Relaxed structures: P4/nmm BiOI(001) on R-3c Al2O3(0001)

6 cells of BiOI(001) on 5 of Al2O3(0001), with [010] along [10-10]; the film is strained by +3.0% and −0.9% in the plane and +0.9% along its normal. The learned potential PET-MAD placed the film on the substrate, for up to three pairs of terminations. DFT then relaxed up to 6 Å on each side of the interface, with the rest of the substrate held and the rest of the film rigid, and the same atoms of each slab alone.

The interface (80 Al, 24 Bi, 24 I and 144 O atoms), relaxed in r2SCAN+rVV10:
272
Lattice="0 8.2256 0 -11.8726 -4.1128 0 0 0 48" pbc="T T F"
Al -7.123 -1.37 7.038
Al -9.498 2.742 7.038
Al -4.748 2.742 7.038
Al 0.001 2.742 7.038
Al -2.374 6.855 7.038
O -11.069 -2.845 7.231
O -8.802 -1.332 7.23
O -4.053 -1.332 7.23
O -10.998 0.062 7.231
O -6.249 0.062 7.231
O -1.5 0.062 7.231
O -8.694 1.268 7.231
O -3.945 1.268 7.231
O -11.176 2.781 7.23
O -6.427 2.781 7.23
O -1.678 2.781 7.23
O -8.623 4.175 7.231
O -3.874 4.175 7.231
O -6.32 5.381 7.231
O -1.571 5.381 7.231
Al -9.498 -2.743 8.113
Al -7.123 1.37 8.113
Al -2.374 1.37 8.113
Al -4.749 5.483 8.113
Al 0 5.483 8.113
Al -9.498 0 8.377
Al -4.749 0 8.377
Al 0 0 8.377
Al -7.123 4.112 8.377
Al -2.374 4.112 8.377
O -8.02 -2.742 9.378
O -10.239 -1.463 9.377
O -5.489 -1.463 9.377
O -7.861 0.089 9.377
O -3.112 0.089 9.377
O -10.395 1.371 9.378
O -5.646 1.371 9.378
O -0.896 1.371 9.378
O -7.864 2.649 9.377
O -3.115 2.649 9.377
O -10.235 4.202 9.377
O -5.486 4.202 9.377
O -0.737 4.202 9.377
O -3.271 5.484 9.378
O -0.74 6.762 9.377
Al -7.123 -1.372 10.252
Al -9.498 2.741 10.252
Al -4.749 2.741 10.252
Al 0 2.741 10.252
Al -2.374 6.854 10.252
Al -9.498 -2.742 10.709
Al -7.124 1.371 10.709
Al -2.375 1.371 10.709
Al -4.749 5.484 10.709
Al 0 5.484 10.709
O -11.145 -2.631 11.555
O -8.578 -1.371 11.555
O -11.145 -0.111 11.555
O -6.396 -0.111 11.555
O -1.647 -0.111 11.555
O -8.771 1.482 11.555
O -4.022 1.482 11.555
O -10.953 2.742 11.555
O -6.203 2.742 11.555
O -1.454 2.742 11.555
O -8.771 4.001 11.555
O -4.022 4.001 11.555
O -6.396 5.595 11.555
O -1.647 5.595 11.555
O -3.829 6.855 11.555
Al -9.498 0 12.393
Al -4.749 0 12.393
Al 0 0 12.393
Al -7.124 4.113 12.393
Al -2.374 4.113 12.393
Al -7.124 -1.371 12.875
Al -9.498 2.742 12.875
Al -4.749 2.742 12.875
Al 0 2.742 12.875
Al -2.374 6.855 12.875
O -10.225 -1.259 13.713
O -5.476 -1.259 13.713
O -8.044 0 13.713
O -3.295 0 13.713
O -10.225 1.26 13.713
O -5.476 1.26 13.713
O -0.727 1.259 13.713
O -7.851 2.853 13.713
O -3.102 2.853 13.713
O -10.418 4.113 13.713
O -5.669 4.113 13.713
O -0.92 4.113 13.713
O -7.851 5.372 13.713
O -3.102 5.372 13.713
O -0.727 6.966 13.713
Al -9.498 -2.742 14.551
Al -7.124 1.371 14.551
Al -2.374 1.371 14.551
Al -4.749 5.484 14.551
Al 0 5.484 14.551
Al -9.498 0 15.034
Al -4.749 0 15.034
Al 0 0 15.034
Al -7.124 4.113 15.034
Al -2.374 4.113 15.034
O -10.953 -2.742 15.872
O -8.771 -1.482 15.872
O -11.145 0.111 15.872
O -6.396 0.111 15.872
O -1.647 0.111 15.872
O -8.578 1.371 15.872
O -3.829 1.371 15.872
O -11.145 2.631 15.872
O -6.396 2.63 15.872
O -1.647 2.631 15.872
O -8.771 4.224 15.872
O -4.022 4.224 15.872
O -6.203 5.484 15.872
O -1.454 5.484 15.872
O -4.022 6.743 15.872
Al -7.124 -1.371 16.71
Al -9.498 2.742 16.71
Al -4.749 2.742 16.71
Al 0 2.742 16.71
Al -2.374 6.855 16.71
Al -9.498 -2.742 17.193
Al -7.124 1.371 17.193
Al -2.374 1.371 17.193
Al -4.749 5.484 17.193
Al 0 5.484 17.193
O -7.851 -2.631 18.031
O -10.418 -1.371 18.031
O -5.669 -1.371 18.031
O -7.851 -0.111 18.031
O -3.102 -0.111 18.031
O -10.225 1.482 18.031
O -5.476 1.482 18.031
O -0.727 1.482 18.031
O -8.044 2.742 18.031
O -3.295 2.742 18.031
O -10.225 4.001 18.031
O -5.476 4.001 18.031
O -0.727 4.001 18.031
O -3.102 5.595 18.031
O -0.92 6.855 18.031
Al -9.499 -0.003 18.874
Al -4.751 -0.003 18.877
Al -0.001 0.003 18.878
Al -7.123 4.117 18.878
Al -2.371 4.112 18.875
Al -11.871 -1.37 19.34
Al -7.123 -1.37 19.343
Al -9.5 2.741 19.33
Al -4.748 2.742 19.324
Al -2.375 6.854 19.342
O -11.137 -2.839 20.205
O -8.765 -1.276 20.196
O -4.017 -1.276 20.201
O -10.976 0.005 20.204
O -6.223 0.005 20.203
O -1.472 0.003 20.206
O -8.76 1.283 20.212
O -4.015 1.287 20.216
O -11.13 2.831 20.221
O -6.373 2.831 20.225
O -1.635 2.834 20.205
O -8.601 4.109 20.212
O -3.86 4.109 20.214
O -6.385 5.384 20.202
O -1.633 5.385 20.205
Al -9.499 -2.735 21.202
Al -7.126 1.358 21.213
Al -2.368 1.367 21.206
Al -4.752 5.492 21.21
Al -0.006 5.479 21.215
Al -9.497 -0.007 21.465
Al -4.751 -0.009 21.473
Al -0.009 0.002 21.479
Al -7.127 4.125 21.477
Al -2.366 4.117 21.469
O -10.196 -1.413 22.333
O -3.177 0.1 22.346
O -7.827 2.704 22.349
O -3.068 2.702 22.332
O -3.246 5.421 22.346
O -5.452 -1.411 22.353
O -7.931 0.094 22.355
O -10.376 1.294 22.36
O -5.626 1.296 22.371
O -0.872 1.311 22.375
Al -4.753 2.741 22.419
O -10.309 4.223 22.359
O -5.561 4.224 22.372
O -0.807 4.21 22.375
O -7.999 5.43 22.355
O -0.709 6.815 22.365
Al -9.511 2.74 22.482
Al -11.866 -1.372 22.603
Al -7.124 -1.371 22.648
Al -2.385 6.854 22.63
I -11.004 -1.366 25.531
I -7.01 -1.366 25.539
I -10.936 2.747 25.535
I -3.015 6.86 25.524
I -6.988 2.747 25.552
I -3.056 2.747 25.56
Bi -8.986 0.714 27.357
Bi -5.026 0.719 27.358
Bi -1.067 0.693 27.356
Bi -8.985 4.772 27.354
Bi -5.025 4.765 27.354
Bi -1.069 4.792 27.355
O -8.982 -1.366 28.521
O -5.027 -1.366 28.52
O -8.982 2.745 28.534
O -5.026 2.745 28.54
O -1.063 2.746 28.538
O -1.07 6.859 28.532
O -10.957 -3.425 28.581
O -10.958 0.691 28.582
O -7.004 0.695 28.578
O -3.047 0.691 28.582
O -7.003 4.796 28.579
O -3.047 4.801 28.583
Bi -10.961 -1.367 29.759
Bi -7.004 -1.367 29.759
Bi -10.961 2.746 29.759
Bi -7.004 2.746 29.759
Bi -3.046 2.746 29.759
Bi -3.046 6.859 29.759
I -8.983 0.689 31.595
I -5.025 0.689 31.595
I -1.067 0.689 31.595
I -8.983 4.802 31.595
I -5.025 4.802 31.595
I -1.067 4.802 31.595
I -10.961 -1.368 34.831
I -7.003 -1.368 34.831
I -10.961 2.745 34.831
I -7.003 2.745 34.831
I -3.046 2.745 34.831
I -3.046 6.858 34.831
Bi -8.982 0.689 36.663
Bi -5.024 0.689 36.663
Bi -1.067 0.689 36.663
Bi -8.982 4.802 36.663
Bi -5.024 4.802 36.663
Bi -1.067 4.802 36.663
O -8.982 -1.369 37.847
O -5.025 -1.369 37.847
O -8.982 2.743 37.847
O -5.025 2.743 37.847
O -1.067 2.743 37.847
O -1.067 6.856 37.847
O -10.961 -3.426 37.889
O -10.961 0.687 37.889
O -7.003 0.687 37.889
O -3.046 0.687 37.889
O -7.003 4.8 37.889
O -3.046 4.8 37.889
Bi -10.965 -1.374 39.068
Bi -7.007 -1.374 39.068
Bi -10.965 2.739 39.068
Bi -7.007 2.739 39.068
Bi -3.05 2.739 39.068
Bi -3.05 6.852 39.068
I -8.985 0.692 40.911
I -5.028 0.693 40.911
I -1.07 0.692 40.911
I -8.985 4.805 40.911
I -5.028 4.805 40.911
I -1.07 4.805 40.911

The strained slab of P4/nmm BiOI(001) alone (24 Bi, 24 I and 24 O atoms), relaxed in r2SCAN+rVV10:
72
Lattice="0 8.2256 0 -11.8726 -4.1128 0 0 0 28.8" pbc="T T F"
I -10.962 -1.362 6.701
I -7 -1.361 6.7
I -10.963 2.75 6.7
I -7.002 2.751 6.699
I -3.048 2.751 6.699
I -3.046 6.865 6.699
Bi -8.988 0.693 8.543
Bi -5.031 0.693 8.544
Bi -1.075 0.692 8.544
Bi -8.989 4.804 8.543
Bi -5.03 4.804 8.544
Bi -1.074 4.804 8.544
O -8.985 -1.363 9.723
O -5.028 -1.363 9.723
O -5.027 2.75 9.724
O -1.07 2.749 9.724
O -8.985 2.75 9.724
O -1.07 6.863 9.723
O -10.963 -3.421 9.765
O -10.963 0.692 9.766
O -7.005 0.692 9.767
O -3.048 0.692 9.767
O -7.005 4.805 9.765
O -3.048 4.805 9.767
Bi -10.963 -1.361 10.949
Bi -7.006 -1.361 10.949
Bi -10.963 2.751 10.949
Bi -7.006 2.751 10.949
Bi -3.048 2.751 10.949
Bi -3.048 6.864 10.949
I -8.985 0.694 12.786
I -5.027 0.694 12.786
I -1.07 0.694 12.786
I -8.985 4.807 12.786
I -5.027 4.807 12.786
I -1.07 4.807 12.786
I -10.963 -1.362 16.022
I -7.005 -1.362 16.022
I -10.963 2.75 16.022
I -7.005 2.75 16.022
I -3.048 2.75 16.022
I -3.048 6.863 16.022
Bi -8.984 0.694 17.853
Bi -5.026 0.694 17.853
Bi -1.069 0.694 17.853
Bi -8.984 4.807 17.853
Bi -5.026 4.807 17.853
Bi -1.069 4.807 17.853
O -8.985 -1.364 19.038
O -5.027 -1.364 19.038
O -8.985 2.748 19.038
O -5.027 2.748 19.038
O -1.069 2.748 19.038
O -1.069 6.861 19.038
O -10.963 -3.421 19.079
O -10.963 0.692 19.079
O -7.005 0.692 19.079
O -3.048 0.692 19.079
O -7.005 4.805 19.079
O -3.048 4.805 19.079
Bi -10.967 -1.368 20.258
Bi -7.009 -1.368 20.258
Bi -10.967 2.744 20.258
Bi -7.009 2.744 20.258
Bi -3.052 2.744 20.258
Bi -3.052 6.857 20.258
I -8.987 0.698 22.101
I -5.03 0.698 22.101
I -1.072 0.698 22.101
I -8.987 4.811 22.101
I -5.03 4.811 22.101
I -1.072 4.81 22.101
